Relaxed structures from a DFT study of Ti(CH3NCH2)(N(CH3)2) adsorbed on Si-terminated C54-TiSi2(111)

They can include metastable forms and reference structures, such as a clean host or a free molecule. Learned potentials proposed many of the starting structures, and made any amorphous part.

A slab (C4H11N2Si48Ti25), relaxed in rev-vdW-DF2 with the first 30 atoms held:
90
Lattice="11.8869 0 0 -3.2621 11.4608 0 0 0 25" pbc="T T F"
Si 0.07 2.651 6
Si 6.014 2.651 6
Si 2.945 6.471 6
Si 8.889 6.471 6
Si -0.123 10.292 6
Si 5.82 10.292 6
Si 3.042 1.896 6.934
Si 8.986 1.896 6.934
Si -0.026 5.716 6.934
Si 5.917 5.716 6.934
Si 2.849 9.536 6.934
Si 8.792 9.536 6.934
Ti 5.072 0.384 7.256
Ti 11.016 0.384 7.256
Ti 2.004 4.204 7.256
Ti 7.947 4.204 7.256
Ti -1.065 8.024 7.256
Ti 4.879 8.024 7.256
Ti -0.968 3.448 8.19
Ti 4.975 3.448 8.19
Ti 1.907 7.269 8.19
Ti 7.85 7.269 8.19
Ti -1.162 11.089 8.19
Ti 4.782 11.089 8.19
Si 1.062 1.936 8.512
Si 7.005 1.936 8.512
Si 3.937 5.757 8.512
Si 9.88 5.757 8.512
Si 0.868 9.577 8.512
Si 6.812 9.577 8.512
Si 3.998 1.197 9.467
Si 9.941 1.211 9.457
Si 0.94 5.026 9.467
Si 6.875 5.015 9.457
Si 3.81 8.832 9.461
Si -2.125 8.85 9.452
Si 2.934 3.447 9.745
Si 8.871 3.458 9.716
Si 5.801 7.257 9.72
Si 2.729 11.086 9.724
Si 8.663 11.091 9.74
Si -0.135 7.262 9.751
Si -0.037 2.705 10.549
Si 2.838 6.508 10.544
Si -0.262 10.308 10.526
Si 5.883 2.698 10.553
Si 8.756 6.527 10.593
Si 5.664 10.369 10.562
Ti 7.701 8.838 10.974
Ti 7.927 1.191 11.112
Ti 1.811 8.817 11.146
Ti 2.003 1.165 11.155
Ti -1.071 5.017 11.16
Ti 4.905 5.018 11.161
Ti 4.976 0.428 11.894
Ti 10.857 0.393 11.927
Ti 7.831 4.233 11.887
Ti 1.88 4.258 11.908
Ti -1.256 8.049 11.903
Ti 4.838 8.072 11.892
Si 9.788 2.72 12.223
Si 3.841 2.738 12.265
Si 0.745 6.555 12.295
Si 3.738 10.363 12.262
Si 6.953 6.61 12.356
Si -2.343 10.365 12.394
Si 0.227 2.562 12.91
Si 6.178 2.61 12.922
Si 3.096 6.463 12.896
Si 0.044 10.223 12.86
Si 6.032 10.179 13.1
Si 9.234 6.088 13.17
Ti 8.195 8.608 13.747
N 6.542 9.592 14.808
H 5.267 7.894 14.852
C 9.57 6.431 15.05
N 9.335 7.878 15.119
H 7.68 11.346 15.19
H -1.254 6.197 15.27
C 5.649 8.668 15.532
C 7.007 10.658 15.722
H 8.937 5.864 15.758
H -0.691 8.412 15.96
H 4.786 9.213 15.957
H -1.946 9.676 16.044
C -1.773 8.591 16.113
H 6.149 11.238 16.109
H 6.197 8.176 16.354
H 7.543 10.218 16.579
H -2.03 8.258 17.137

A slab (C4H11N2Si48Ti25), relaxed in rev-vdW-DF2 with the first 30 atoms held:
90
Lattice="11.8869 0 0 -3.2621 11.4608 0 0 0 25" pbc="T T F"
Si 0.07 2.651 6
Si 6.014 2.651 6
Si 2.945 6.471 6
Si 8.889 6.471 6
Si -0.123 10.292 6
Si 5.82 10.292 6
Si 3.042 1.896 6.934
Si 8.986 1.896 6.934
Si -0.026 5.716 6.934
Si 5.917 5.716 6.934
Si 2.849 9.536 6.934
Si 8.792 9.536 6.934
Ti 5.072 0.384 7.256
Ti 11.016 0.384 7.256
Ti 2.004 4.204 7.256
Ti 7.947 4.204 7.256
Ti -1.065 8.024 7.256
Ti 4.879 8.024 7.256
Ti -0.968 3.448 8.19
Ti 4.975 3.448 8.19
Ti 1.907 7.269 8.19
Ti 7.85 7.269 8.19
Ti -1.162 11.089 8.19
Ti 4.782 11.089 8.19
Si 1.062 1.936 8.512
Si 7.005 1.936 8.512
Si 3.937 5.757 8.512
Si 9.88 5.757 8.512
Si 0.868 9.577 8.512
Si 6.812 9.577 8.512
Si 3.803 8.837 9.447
Si 4.003 1.19 9.46
Si 9.953 1.212 9.456
Si 0.931 5.009 9.464
Si 6.871 5.029 9.453
Si -2.132 8.849 9.466
Si 2.929 3.443 9.722
Si 8.86 3.455 9.738
Si -0.139 7.26 9.738
Si 5.796 7.278 9.702
Si 2.734 11.079 9.717
Si 8.67 11.087 9.756
Si -0.074 2.651 10.531
Si 8.779 6.515 10.548
Si 5.852 2.739 10.578
Si 2.807 6.515 10.554
Si -0.224 10.335 10.55
Si 5.715 10.367 10.602
Ti 7.892 1.218 10.989
Ti -1.062 4.988 11.138
Ti 4.846 5.018 11.085
Ti 1.828 8.829 11.138
Ti 2.011 1.178 11.156
Ti 7.754 8.835 11.161
Ti 5.008 0.42 11.889
Ti 7.773 4.21 11.922
Ti 1.934 4.256 11.888
Ti 4.755 8.026 11.88
Ti -1.182 8.063 11.908
Ti 10.825 0.411 12.016
Si 6.723 6.523 12.2
Si -2.281 10.369 12.241
Si 3.97 2.736 12.278
Si 0.785 6.554 12.257
Si 3.811 10.387 12.273
Si 9.744 2.76 12.37
Si 0.238 2.672 12.863
Si 3.118 6.42 12.931
Si 9.046 6.382 12.91
Si 0.051 10.246 12.91
Si 6.298 2.471 13.111
Si 6.072 9.836 13.098
Ti 8.45 0.82 13.617
H 11.428 0.012 14.214
C 10.376 0.309 14.442
N 6.197 10.687 14.71
N 6.895 1.805 14.797
H 5.574 0.14 14.856
H 10.404 1.08 15.24
H 8.076 3.531 15.166
C 5.969 0.915 15.527
C 7.411 2.848 15.711
H 5.117 1.488 15.937
H 6.58 3.434 16.143
H 5.085 9.517 16.051
C 5.949 10.197 16.063
H 6.492 0.423 16.366
H 7.972 2.387 16.543
H 6.826 9.652 16.451
H 5.733 11.037 16.745

A slab (C4H11N2Si48Ti25), relaxed in rev-vdW-DF2 with the first 30 atoms held:
90
Lattice="11.8869 0 0 -3.2621 11.4608 0 0 0 25" pbc="T T F"
Si 0.07 2.651 6
Si 6.014 2.651 6
Si 2.945 6.471 6
Si 8.889 6.471 6
Si -0.123 10.292 6
Si 5.82 10.292 6
Si 3.042 1.896 6.934
Si 8.986 1.896 6.934
Si -0.026 5.716 6.934
Si 5.917 5.716 6.934
Si 2.849 9.536 6.934
Si 8.792 9.536 6.934
Ti 5.072 0.384 7.256
Ti 11.016 0.384 7.256
Ti 2.004 4.204 7.256
Ti 7.947 4.204 7.256
Ti -1.065 8.024 7.256
Ti 4.879 8.024 7.256
Ti -0.968 3.448 8.19
Ti 4.975 3.448 8.19
Ti 1.907 7.269 8.19
Ti 7.85 7.269 8.19
Ti -1.162 11.089 8.19
Ti 4.782 11.089 8.19
Si 1.062 1.936 8.512
Si 7.005 1.936 8.512
Si 3.937 5.757 8.512
Si 9.88 5.757 8.512
Si 0.868 9.577 8.512
Si 6.812 9.577 8.512
Si 3.784 8.858 9.447
Si 3.982 1.209 9.464
Si 9.938 1.206 9.461
Si 0.925 5.03 9.459
Si 6.861 5.032 9.474
Si -2.129 8.847 9.46
Si 8.867 3.448 9.737
Si 2.917 3.453 9.744
Si -0.14 7.272 9.739
Si 5.78 7.277 9.736
Si 2.723 11.101 9.721
Si 8.687 11.094 9.764
Si -0.053 2.691 10.541
Si 5.887 2.708 10.546
Si 2.823 6.521 10.526
Si 8.775 6.492 10.503
Si -0.248 10.325 10.48
Si 5.691 10.334 10.554
Ti 7.931 1.186 11.146
Ti -1.075 5.001 11.136
Ti 1.79 8.821 11.122
Ti 7.737 8.805 11.081
Ti 1.973 1.157 11.183
Ti 4.881 5.04 11.171
Ti 10.855 0.432 11.878
Ti 4.929 0.475 11.877
Ti 1.839 4.279 11.901
Ti 7.805 4.277 11.891
Ti -1.223 8.124 11.875
Ti 4.723 8.116 11.887
Si 9.736 2.739 12.271
Si 3.79 2.768 12.27
Si 0.697 6.579 12.272
Si 3.582 10.392 12.258
Si 6.602 6.53 12.612
Si -2.475 10.319 12.781
Si -0.045 10.306 12.789
Si 0.177 2.625 12.901
Si 6.129 2.647 12.909
Si 9.012 6.428 12.869
Si 3.033 6.461 12.878
Si 5.875 10.285 12.962
Ti 7.618 8.58 13.842
N -2.806 9.976 14.64
C 6.271 6.813 14.67
H 5.176 6.93 14.783
H 11.08 0.209 14.879
H 6.56 5.769 14.915
H -1.38 8.407 14.882
N 7.025 7.777 15.428
C -1.752 9.291 15.417
C 8.601 11.13 15.426
H 0.808 0.368 15.633
H -0.897 9.967 15.608
H -2.161 8.965 16.388
H 8.182 10.787 16.388
C 6.964 7.695 16.864
H 7.351 6.722 17.224
H 5.923 7.794 17.224
H 7.563 8.498 17.316

A slab (C4H11N2Si48Ti25), relaxed in rev-vdW-DF2 with the first 30 atoms held:
90
Lattice="11.8869 0 0 -3.2621 11.4608 0 0 0 25" pbc="T T F"
Si 0.07 2.651 6
Si 6.014 2.651 6
Si 2.945 6.471 6
Si 8.889 6.471 6
Si -0.123 10.292 6
Si 5.82 10.292 6
Si 3.042 1.896 6.934
Si 8.986 1.896 6.934
Si -0.026 5.716 6.934
Si 5.917 5.716 6.934
Si 2.849 9.536 6.934
Si 8.792 9.536 6.934
Ti 5.072 0.384 7.256
Ti 11.016 0.384 7.256
Ti 2.004 4.204 7.256
Ti 7.947 4.204 7.256
Ti -1.065 8.024 7.256
Ti 4.879 8.024 7.256
Ti -0.968 3.448 8.19
Ti 4.975 3.448 8.19
Ti 1.907 7.269 8.19
Ti 7.85 7.269 8.19
Ti -1.162 11.089 8.19
Ti 4.782 11.089 8.19
Si 1.062 1.936 8.512
Si 7.005 1.936 8.512
Si 3.937 5.757 8.512
Si 9.88 5.757 8.512
Si 0.868 9.577 8.512
Si 6.812 9.577 8.512
Si 4 1.206 9.462
Si 9.946 1.2 9.465
Si 0.933 5.022 9.459
Si 6.889 5.044 9.455
Si -2.137 8.848 9.462
Si 3.803 8.843 9.46
Si 2.912 3.445 9.709
Si 8.893 3.441 9.743
Si -0.136 7.271 9.737
Si 5.785 7.267 9.72
Si 2.732 11.095 9.729
Si 8.682 11.094 9.742
Si 5.908 2.703 10.544
Si -0.241 10.356 10.543
Si -0.052 2.708 10.555
Si 2.805 6.539 10.594
Si 8.773 6.513 10.569
Si 5.709 10.336 10.552
Ti 1.998 1.191 11.141
Ti 4.851 4.994 11.066
Ti 1.795 8.836 11.092
Ti 7.769 8.82 11.136
Ti 7.946 1.183 11.161
Ti -1.065 5.021 11.181
Ti 4.956 0.44 11.911
Ti 10.892 0.432 11.912
Ti 1.89 4.252 11.875
Ti 7.83 4.266 11.865
Ti -1.172 8.04 11.914
Ti 4.723 8.011 11.928
Si 3.885 2.764 12.226
Si 6.8 6.602 12.207
Si 3.642 10.352 12.242
Si 9.781 2.737 12.281
Si 0.925 6.577 12.29
Si -2.293 10.371 12.264
Si 0.232 2.599 12.917
Si 6.206 2.552 12.948
Si 0.045 10.222 12.902
Si 5.97 10.198 12.911
Si 3.307 6.175 13.089
Si 9.149 6.371 13.072
Ti 5.789 4.997 13.877
N 3.923 5.679 14.812
H 2.929 3.804 14.883
N 7.35 5.285 14.917
C 8.671 5.88 14.905
H 4.761 7.603 15.155
H 9.439 5.16 15.259
C 3.129 4.666 15.535
H 8.721 6.765 15.572
C 4.178 6.843 15.694
H 2.159 5.09 15.856
H 6.026 4.008 15.984
H 3.226 7.298 16.021
C 7.021 4.508 16.106
H 7.745 3.691 16.281
H 3.667 4.319 16.436
H 4.74 6.529 16.59
H 6.952 5.134 17.015

A slab (C4H11N2Si48Ti25), relaxed in rev-vdW-DF2 with the first 30 atoms held:
90
Lattice="11.8869 0 0 -3.2621 11.4608 0 0 0 25" pbc="T T F"
Si 0.07 2.651 6
Si 6.014 2.651 6
Si 2.945 6.471 6
Si 8.889 6.471 6
Si -0.123 10.292 6
Si 5.82 10.292 6
Si 3.042 1.896 6.934
Si 8.986 1.896 6.934
Si -0.026 5.716 6.934
Si 5.917 5.716 6.934
Si 2.849 9.536 6.934
Si 8.792 9.536 6.934
Ti 5.072 0.384 7.256
Ti 11.016 0.384 7.256
Ti 2.004 4.204 7.256
Ti 7.947 4.204 7.256
Ti -1.065 8.024 7.256
Ti 4.879 8.024 7.256
Ti -0.968 3.448 8.19
Ti 4.975 3.448 8.19
Ti 1.907 7.269 8.19
Ti 7.85 7.269 8.19
Ti -1.162 11.089 8.19
Ti 4.782 11.089 8.19
Si 1.062 1.936 8.512
Si 7.005 1.936 8.512
Si 3.937 5.757 8.512
Si 9.88 5.757 8.512
Si 0.868 9.577 8.512
Si 6.812 9.577 8.512
Si 4.012 1.214 9.441
Si 9.92 1.22 9.445
Si 0.926 5.028 9.465
Si 6.868 5.033 9.456
Si -2.149 8.846 9.466
Si 3.793 8.85 9.458
Si 2.917 3.442 9.727
Si 8.862 3.464 9.732
Si -0.145 7.273 9.74
Si 5.787 7.269 9.727
Si 2.741 11.1 9.745
Si 8.63 11.093 9.736
Si 5.904 2.699 10.534
Si 2.815 6.518 10.54
Si 8.768 6.515 10.547
Si -0.212 10.323 10.513
Si 5.7 10.345 10.497
Si -0.069 2.68 10.562
Ti 1.984 1.147 11.055
Ti 7.94 1.174 11.144
Ti 4.86 5.003 11.115
Ti 1.792 8.827 11.146
Ti 7.729 8.821 11.112
Ti -1.075 4.998 11.162
Ti 4.914 0.48 11.868
Ti 1.878 4.284 11.882
Ti 7.802 4.274 11.894
Ti -1.202 8.103 11.895
Ti 4.714 8.091 11.887
Ti 10.883 0.462 11.963
Si 3.806 2.774 12.237
Si 9.76 2.753 12.277
Si 0.728 6.564 12.274
Si 6.671 6.577 12.261
Si 3.539 10.392 12.3
Si -2.401 10.338 12.447
Si 5.846 10.275 12.83
Si 6.159 2.609 12.89
Si 3.065 6.451 12.901
Si 9.002 6.481 12.91
Si -0.03 10.303 12.902
Si 0.203 2.681 12.954
Ti 2.249 1.271 13.933
H 7.733 11.423 14.145
C 8.737 10.9 14.205
H 8.484 9.935 14.695
N 1.02 0.235 14.984
N 3.205 2.28 15.23
H 2.537 4.267 15.178
H 4.303 4.077 15.397
H 4.037 0.356 15.549
H 5.198 1.698 15.675
C 3.31 3.656 15.661
C 4.153 1.401 15.896
C 0.747 0.219 16.407
H 11.617 0.605 16.616
H 3.193 3.73 16.759
H -2.465 10.649 16.806
H 1.472 0.845 16.944
H 4.005 1.412 16.993
